Relaxed structures: amorphous Zn41Ge30W20In9 oxide

A learned potential made each cell by melting and quenching, and DFT then relaxed it at 0 K.

A cell of the glass, with its volume free (Ge11In4O64W7Zn15), relaxed in r2SCAN+rVV10:
101
Lattice="11.1738 0 0 0 11.1738 0 0 0 11.1738" pbc="T T T"
Ge 6.315 9.762 0.029
O 9.341 7.971 0.098
O 9.723 1.869 0.257
O 2.757 5.23 0.284
O 4.071 7.57 0.299
Ge 3.413 9.218 0.305
Ge 0.172 2.196 0.819
O 1.323 0.873 0.879
O 10.458 10.374 1.059
W 8.056 2.682 1.234
O 6.742 8.484 1.237
O 3.649 2.114 1.306
In 4.291 4.16 1.324
Zn 6.909 6.501 1.503
O 6.278 3.02 1.637
O 10.891 5.759 1.656
W 0.904 9.997 1.671
O 6.228 10.814 1.719
Zn 5.206 1.226 2.049
O 9.015 3.988 1.955
O 3.14 9.685 2.011
O 0.59 8.351 2.298
O 5.526 5.579 2.436
In 9.801 7.741 2.386
O 8.164 1.435 2.481
O 0.298 2.911 2.456
Zn 2.142 1.437 2.696
Ge 7.105 9.544 2.678
Ge 10.754 4.516 2.891
O 8.175 6.678 2.93
O 8.761 9.501 3.068
O 1.134 10.958 3.16
O 3.658 4.381 3.308
Zn 4.088 9.615 3.626
O 1.101 5.136 3.902
O 5.944 9.123 3.903
O 5.395 1.43 4.029
Zn 7.104 2.319 4.098
W 5.169 5.098 4.237
O 2.7 1.949 4.413
O 9.934 4.706 4.448
O 6.79 4.235 4.518
Zn 8.252 5.656 4.514
O 10.704 7.342 4.603
Zn 2.427 3.824 4.735
O 5.267 6.696 4.919
Ge 4.021 1.034 5.12
O 3.759 10.521 5.214
O 8.387 1.669 5.34
W 0.314 5.999 5.411
Zn 6.576 8.426 5.551
O 4.216 4.286 5.7
O 7.908 6.946 6.014
O 7.503 10.204 6.135
O 0.962 4.02 6.175
O 1.697 6.712 6.281
W 8.556 0.37 6.517
O 10.289 11.016 6.582
O 1.47 1.351 6.807
O 4.312 1.669 6.775
O 10.298 5.848 6.888
O 5.703 7.991 7.204
Ge 9.124 7.087 7.288
W 1.128 2.849 7.562
Zn 6.33 6.25 7.633
O 1.355 9.416 7.643
In 4.59 3.727 7.713
O 9.735 8.634 7.764
Ge 10.953 9.927 7.901
O 6.51 4.407 8
Zn 2.035 7.7 7.95
O 8.154 1.058 8.141
O 5.171 10.601 8.085
Ge 4.104 0.791 8.364
O 2.611 3.451 8.438
O 4.275 5.851 8.442
O 10.763 2.683 8.463
Ge 5.161 8.914 8.56
O 8.135 6.718 8.704
O 3.617 8.244 9.115
O 2.628 0.7 9.227
O 5.113 2.008 9.205
O 10.389 10.776 9.337
Zn 9.727 1.456 9.468
Zn 6.791 1.166 9.602
O 1.894 6.448 9.553
O 10.284 5.602 9.844
O 6.318 8.577 9.829
Zn 6.754 4.392 9.905
W 3.676 6.295 10.11
Ge 8.927 6.538 10.329
O 7.6 2.702 10.545
O 7.59 10.832 10.586
O 5.022 5.044 10.709
Zn 9.349 9.845 10.711
Zn 2.719 1.706 10.805
O 1.049 3.195 10.88
O 4.627 10.35 10.879
In 0.719 5.289 11.002
O 7.665 5.627 11.129
O 1.732 9.501 11.121

A cell of the glass, with its volume free (Ge11In2O64W8Zn15), relaxed in r2SCAN+rVV10:
100
Lattice="10.9934 0 0 0 10.9934 0 0 0 10.9934" pbc="T T T"
O 10.183 6.764 0.133
O 8.73 0.757 0.165
Zn 1.073 2.075 0.249
Ge 4.355 2.178 0.352
W 2.596 7.222 0.406
W 10.241 10.808 0.492
O 7.06 5.629 0.626
O 4.805 3.797 0.895
O 7.59 2.981 1.011
Zn 8.864 5.861 1.17
O 4.303 6.529 1.24
Ge 6.418 4.196 1.383
O 4.453 1.062 1.665
O 10.817 1.516 1.718
O 10.377 4.574 1.748
O 3.035 8.556 1.686
O 10.962 9.66 1.671
Zn 9.363 2.808 1.794
O 6.148 8.29 1.799
O 1.19 6.58 2.117
Zn 10.749 7.9 2.279
O 8.335 10.018 2.377
O 8.839 7.224 2.529
Ge 4.53 7.963 2.504
Ge 7.593 8.512 2.79
O 1.78 3.631 2.904
Ge 0.735 5.107 3.02
O 6.414 4.525 3.118
O 2.513 0.903 3.422
O 4.595 9.929 3.366
W 4.261 0.661 3.516
Zn 0.749 1.727 3.47
Zn 8.115 0.421 3.565
O 8.326 2.341 3.564
O 6.188 1.278 3.731
O 4.496 2.956 3.786
O 4.398 7.156 3.997
O 0.045 10.901 4.063
W 6.662 3.056 4.257
Ge 3.113 3.975 4.273
O 10.425 5.149 4.29
O 10.584 8.063 4.32
O 2.103 5.507 4.458
O 7.386 8.086 4.491
Zn 9.009 6.8 4.59
O 10.591 2.322 5.049
O 8.039 4.267 4.984
W 0.328 9.513 5.106
Ge 9.708 3.807 5.233
Zn 5.711 7.339 5.284
O 2.086 9.23 5.282
O 8.042 10.883 5.424
O 4.182 0.734 5.472
O 2.236 2.975 5.464
O 4.036 4.894 5.702
O 6.204 2.922 5.976
O 5.58 9.248 6.226
Ge 3.122 1.838 6.437
W 2.486 5.941 6.437
Zn 0.043 1.045 6.502
O 0.707 6.283 6.51
O 8.994 6.67 6.474
Zn 3.087 10.043 6.644
O 10.596 10.051 6.628
O 6.33 6.177 6.725
W 7.1 10.067 6.694
O 1.894 0.715 6.928
O 9.835 4.184 6.981
O 3.376 7.383 6.962
In 5.336 4.326 7.311
O 8.054 8.772 7.501
O 4.126 2.465 7.73
Ge 10.225 6.165 7.693
Ge 7.56 6.994 7.751
O 6.717 0.308 7.911
O 2.534 4.898 7.861
O 10.249 1.757 8.085
O 3.912 10.149 8.305
O 10.868 7.718 8.361
Zn 4.569 8.398 8.355
Zn 4.868 0.754 8.543
W 9.808 3.318 8.746
O 8.65 6.138 8.832
O 10.94 4.968 8.897
O 6.264 7.63 8.948
O 8.074 3.169 9.097
O 4.989 4.792 9.275
Zn 3.149 4.276 9.629
O 3.67 7.528 9.97
Ge 10.579 8.031 10.01
O 5.492 1.583 10.167
O 9.605 9.434 10.338
O 0.577 0.328 10.445
Zn 7.375 1.815 10.386
O 10.583 3.13 10.422
In 5.557 6.432 10.449
O 2.797 2.557 10.616
O 1.251 8.238 10.7
Zn 0.224 5.067 10.908
O 2.14 5.466 10.894

A cell of the glass, with its volume free (Ge11In4O64W7Zn15), relaxed in r2SCAN+rVV10:
101
Lattice="10.8979 0 0 0 10.8979 0 0 0 10.8979" pbc="T T T"
O 1.234 0.297 0.072
O 6.722 0.503 0.055
Ge 6.666 9.448 0.082
Ge 4.051 4.433 0.162
O 5.378 5.557 0.24
O 5.45 2.91 0.423
Zn 2.387 7.414 0.722
O 9.87 10.001 0.68
Zn 3.534 10.561 0.713
W 10.242 5.556 0.758
O 9.259 7.16 1.063
O 8.927 1.888 1.204
In 7.116 6.116 1.22
O 0.811 6.34 1.334
O 3.446 3.611 1.605
O 2.116 9.389 1.57
W 0.5 10.27 1.626
O 7.196 9.588 1.762
O 3.911 7.236 1.884
O 9.753 4.348 1.969
O 4.342 0.802 2.143
Ge 4.781 2.542 2.236
O 7.181 4.36 2.272
W 8.201 2.877 2.479
O 0.466 0.804 2.68
O 6.588 1.9 2.653
In 8.739 8.638 2.915
O 10.761 9.095 2.99
O 7.248 7.127 3.08
In 6.048 10.732 3.147
W 3.983 7.523 3.633
O 4.907 9.033 3.653
O 4.695 3.228 3.914
O 2.211 7.764 3.934
O 0.804 2.921 4.003
O 4.934 5.953 4.036
O 8.806 2.534 4.099
O 7.862 10.182 4.179
Ge 0.711 1.223 4.533
Ge 7.595 6.586 4.724
Zn 0.971 9.193 4.665
O 9.183 7.298 4.836
O 1.971 10.885 4.783
Ge 5.379 4.429 4.992
O 7.174 4.89 5.029
O 10.279 0.169 5.116
O 5.451 0.544 5.089
O 1.886 5.163 5.195
O 9.929 4.454 5.482
W 0.7 3.91 5.634
Ge 8.634 10.816 5.637
O 3.86 7.66 5.754
Zn 2.034 6.912 5.945
Zn 8.249 3.358 6.01
O 6.691 7.443 5.997
O 1.009 2.044 6.231
O 5.983 3.101 6.239
O 7.766 1.3 6.356
O 0.705 8.338 6.44
O 4.707 5.231 6.553
Zn 2.294 0.307 6.674
W 5.707 1.207 6.685
Ge 5.137 6.991 6.706
Zn 9.717 7.846 6.678
O 8.706 9.539 6.825
O 3.903 1.496 7.082
O 0.757 4.265 7.494
O 2.997 9.563 7.551
O 5.918 10.579 7.689
O 8.694 4.023 7.912
Zn 7.208 9.006 7.888
O 2.098 6.843 7.976
Zn 5.481 4.012 8.07
O 5.319 7.95 8.196
O 0.953 10.62 8.207
O 8.794 7.048 8.284
W 1.564 8.623 8.418
O 6.441 5.577 8.534
O 6.105 2.198 8.609
Zn 3.146 2.095 8.77
Zn 10.304 3.318 8.76
Ge 8.164 5.465 8.767
Zn 4.417 9.757 8.827
In 1.904 5.022 9.009
O 1.358 2.421 9.225
O 10.87 8.385 9.228
O 3.826 3.878 9.27
O 9.808 1.46 9.356
Ge 0.558 0.88 9.455
O 7.923 9.662 9.665
Zn 5.426 6.887 9.786
O 4.035 0.782 9.931
O 2.484 8.548 9.956
O 0.04 4.824 10.096
Zn 9.137 8.16 10.074
Ge 5.62 1.578 10.171
O 8.475 5.243 10.524
Zn 8.684 0.546 10.61
O 2.835 5.714 10.676
O 6.96 7.659 10.75
O 4.915 9.344 10.705

A cell of the glass, with its volume free (Ge11In2O64W8Zn15), relaxed in r2SCAN+rVV10:
100
Lattice="11.1856 0 0 0 11.1856 0 0 0 11.1856" pbc="T T T"
O 8.453 10.612 0.25
O 0.164 0.794 0.424
Ge 3.343 2.791 0.392
O 3.568 1.072 0.568
O 1.208 5.586 0.561
W 9.597 0.739 0.845
O 4.936 8.41 0.897
O 10.572 3.827 1.281
W 3.376 5.644 1.449
O 8.265 8.225 1.5
O 6.566 1.978 1.602
O 3.001 3.839 1.809
O 5.064 5.62 1.941
In 6.485 7.204 1.888
O 10.493 10.076 1.865
Zn 1.159 11.055 1.928
O 2.548 9.611 2.002
O 5.212 10.817 2.138
Zn 11.094 5.599 2.155
O 9.333 1.348 2.486
O 10.864 7.448 2.486
Ge 9.606 8.717 2.526
Ge 4.251 9.401 2.506
O 2.626 6.781 2.574
Zn 1.382 8.271 2.83
W 5.928 1.136 3.036
O 7.819 5.964 2.954
Zn 10.562 2.783 3.094
O 0.887 1.322 3.229
O 5.369 8.227 3.31
O 4.096 1.431 3.57
O 0.453 4.552 3.743
O 7.058 0.185 4.001
O 6.047 2.693 4.133
O 9.024 3.703 4.082
O 9.001 8.862 4.159
O 0.952 9.406 4.416
O 3.8 9.717 4.442
W 8.426 5.291 4.48
Ge 1.256 1.579 4.905
W 4.294 2.881 4.895
O 4.404 4.648 4.899
O 2.402 2.895 4.955
O 9.911 6.256 5.011
Ge 0.349 5.435 5.244
Zn 5.211 8.47 5.218
Zn 7.833 10.123 5.233
O 1.648 6.603 5.41
Zn 10.46 9.214 5.38
Ge 2.339 9.852 5.38
O 10.978 1.966 5.738
O 7.158 5.327 5.703
O 2.073 0.332 5.943
O 9.531 10.878 5.97
O 8.221 2.278 6.208
O 4.388 7.043 6.282
O 6.599 9.16 6.29
O 4.639 2.255 6.491
Zn 5.403 5.348 6.479
O 11.098 4.791 6.795
Ge 2.7 7.123 6.762
W 9.428 1.318 6.932
O 2.44 8.901 6.868
O 10.874 8.329 7.056
O 1.936 2.921 7.772
Zn 6.439 8.299 7.916
Zn 1.901 0.963 7.974
Ge 0.385 3.647 8.013
O 10.385 2.39 8.231
Zn 3.937 3.057 8.218
O 5.038 4.566 8.163
O 2.411 6.211 8.218
O 7.434 6.626 8.217
O 8.493 0.572 8.27
O 0.535 10.88 8.297
W 11.132 9.212 8.58
O 3.548 1.274 8.895
O 4.831 7.721 8.985
Zn 4.251 5.902 9.168
O 9.521 9.34 9.298
O 0.167 4.65 9.51
O 0.939 8.276 9.723
Zn 7.583 10.965 9.672
O 7.801 4.144 9.794
W 7.814 5.934 9.808
O 6.79 9.154 9.84
Zn 1.402 6.433 9.897
O 6.035 0.896 10.098
O 3.954 10.022 10.105
Ge 4.331 0.508 10.23
O 9.311 6.685 10.397
Ge 5.112 8.74 10.365
O 1.816 2.941 10.718
In 6.765 2.7 10.846
O 4.738 3.46 10.772
O 3.46 6.208 10.925
Zn 8.577 8.67 10.855
O 8.798 1.985 11.007
O 6.591 6.473 10.991
Ge 0.516 4.028 11.16
